Relaxed surfaces of SmLaO3 (P-3m1)

Miller indices refer to the conventional cell with roughly a = 3.9 Å, c = 12.1 Å. A slab's termination, or an adsorbate's site, needn't be the most stable one. Unless it was free, the lattice is the bulk crystal's, which may come from another functional.

A (0001) slab (2 La, 6 O and 2 Sm atoms), relaxed in r2SCAN:
10
Lattice="3.8563 0 0 -1.9282 3.3397 0 0 0 25.9175" pbc="T T F"
O 0 2.226 7.856
La 1.928 1.113 8.514
O 0 0 10.053
Sm 0 2.226 11.497
O 1.928 1.113 12.092
O 0 2.226 13.825
Sm 1.928 1.113 14.421
O 0 0 15.865
La 0 2.226 17.403
O 1.928 1.113 18.061

A (0001) slab with OH added as an adsorbate (1 H, 6 La, 19 O and 6 Sm atoms, net moment 1 μB), relaxed in r2SCAN with the first 21 atoms held:
32
Lattice="0 6.6793 0 -5.7845 3.3397 0 0 0 25.9175" pbc="T T F"
O -3.856 2.226 6.606
O 0 2.226 6.606
O -1.928 5.566 6.606
La -1.928 1.113 7.264
La -3.856 4.453 7.264
La 0 4.453 7.264
O 0 0 8.803
O -1.928 3.34 8.803
O -3.856 6.679 8.803
Sm -3.856 2.226 10.247
Sm 0 2.226 10.247
Sm -1.928 5.566 10.247
O -1.928 1.113 10.842
O -3.856 4.453 10.842
O 0 4.453 10.842
O -3.856 2.226 12.575
O 0 2.226 12.575
O -1.928 5.566 12.575
Sm -1.928 1.113 13.171
Sm -3.856 4.453 13.171
Sm 0 4.453 13.171
O -3.867 7.026 14.578
O -1.718 3.135 14.671
O -0.222 6.536 14.688
O -3.762 4.89 15.468
La -3.865 2.382 16.217
La -0.081 2.302 16.281
La -1.747 5.732 16.282
O -5.725 7.822 16.949
O -2.06 1.206 16.988
O -4.737 3.982 17.813
H -5.101 3.704 18.658

A (0001) slab with OH added as an adsorbate (1 H, 6 La, 19 O and 6 Sm atoms, net moment 1 μB), relaxed in r2SCAN with the first 21 atoms held:
32
Lattice="0 6.6793 0 -5.7845 3.3397 0 0 0 25.9175" pbc="T T F"
O -3.856 2.226 6.606
O 0 2.226 6.606
O -1.928 5.566 6.606
La -1.928 1.113 7.264
La -3.856 4.453 7.264
La 0 4.453 7.264
O 0 0 8.803
O -1.928 3.34 8.803
O -3.856 6.679 8.803
Sm -3.856 2.226 10.247
Sm 0 2.226 10.247
Sm -1.928 5.566 10.247
O -1.928 1.113 10.842
O -3.856 4.453 10.842
O 0 4.453 10.842
O -3.856 2.226 12.575
O 0 2.226 12.575
O -1.928 5.566 12.575
Sm -1.928 1.113 13.171
Sm -3.856 4.453 13.171
Sm 0 4.453 13.171
O -4.212 6.472 14.594
O -5.51 3.235 14.753
O -1.872 3.629 14.751
O -2.38 7.544 15.363
La -0.127 2.16 16.242
La -1.965 5.462 16.344
La -3.979 8.936 16.346
O -0.012 4.348 17.021
O -3.951 4.499 17.014
O -1.779 1.131 17.804
H -1.647 1.172 18.756

A (0001) slab (6 La, 18 O and 6 Sm atoms), relaxed in r2SCAN with the first 21 atoms held:
30
Lattice="0 6.6793 0 -5.7845 3.3397 0 0 0 25.9175" pbc="T T F"
O -3.856 2.226 6.606
O 0 2.226 6.606
O -1.928 5.566 6.606
La -1.928 1.113 7.264
La -3.856 4.453 7.264
La 0 4.453 7.264
O 0 0 8.803
O -1.928 3.34 8.803
O -3.856 6.679 8.803
Sm -3.856 2.226 10.247
Sm 0 2.226 10.247
Sm -1.928 5.566 10.247
O -1.928 1.113 10.842
O -3.856 4.453 10.842
O 0 4.453 10.842
O -3.856 2.226 12.575
O 0 2.226 12.575
O -1.928 5.566 12.575
Sm -1.928 1.113 13.171
Sm -3.856 4.453 13.171
Sm 0 4.453 13.171
O -5.782 3.338 14.609
O -1.928 3.343 14.609
O -3.859 6.678 14.61
La -3.858 2.227 16.143
La -5.784 5.567 16.144
La -1.928 5.565 16.143
O -1.928 1.113 16.794
O -3.857 4.453 16.801
O 0 4.453 16.801
